Relaxed crystal structures

NaYI4 (P2/m), relaxed in r2SCAN:
{"group": "P2/m", "cell": {"a": 7.176, "b": 4.444, "c": 7.862, "beta": 90.52}, "sites": [["Na", "1a", 0, 0, 0], ["Y", "1f", 0, 0.5, 0.5], ["I", "2m", 0.2467, 0, 0.6542], ["I", "2n", 0.2391, 0.5, 0.1896]]}

NaYI4 (P2/c), relaxed in r2SCAN:
{"group": "P2/c", "cell": {"a": 7.245, "b": 8.876, "c": 7.721, "beta": 92.44}, "sites": [["Na", "2f", 0.5, 0.6326, 0.25], ["Y", "2e", 0, 0.1434, 0.25], ["I", "4g", 0.2349, 0.1091, 0.9323], ["I", "4g", 0.2492, 0.3731, 0.4093]]}

LiYI4 (P2/m), relaxed in r2SCAN:
{"group": "P2/m", "cell": {"a": 7.493, "b": 4.355, "c": 7.6, "beta": 108.09}, "sites": [["Li", "1a", 0, 0, 0], ["Y", "1e", 0.5, 0.5, 0], ["I", "2m", 0.2611, 0, 0.7519], ["I", "2n", 0.2387, 0.5, 0.2277]]}

LiYI4 (P2/c), relaxed in r2SCAN:
{"group": "P2/c", "cell": {"a": 7.262, "b": 8.834, "c": 7.597, "beta": 99.31}, "sites": [["Li", "2f", 0.5, 0.5391, 0.25], ["Y", "2e", 0, 0.1333, 0.25], ["I", "4g", 0.2358, 0.1155, 0.9561], ["I", "4g", 0.2578, 0.3747, 0.4335]]}

NaYI4 (P2/c), relaxed in r2SCAN:
{"group": "P2/c", "cell": {"a": 7.264, "b": 9.081, "c": 7.642, "beta": 91.38}, "sites": [["Na", "2e", 0, 0.6152, 0.25], ["Y", "2e", 0, 0.1353, 0.25], ["I", "4g", 0.2382, 0.1121, 0.9258], ["I", "4g", 0.248, 0.359, 0.4124]]}
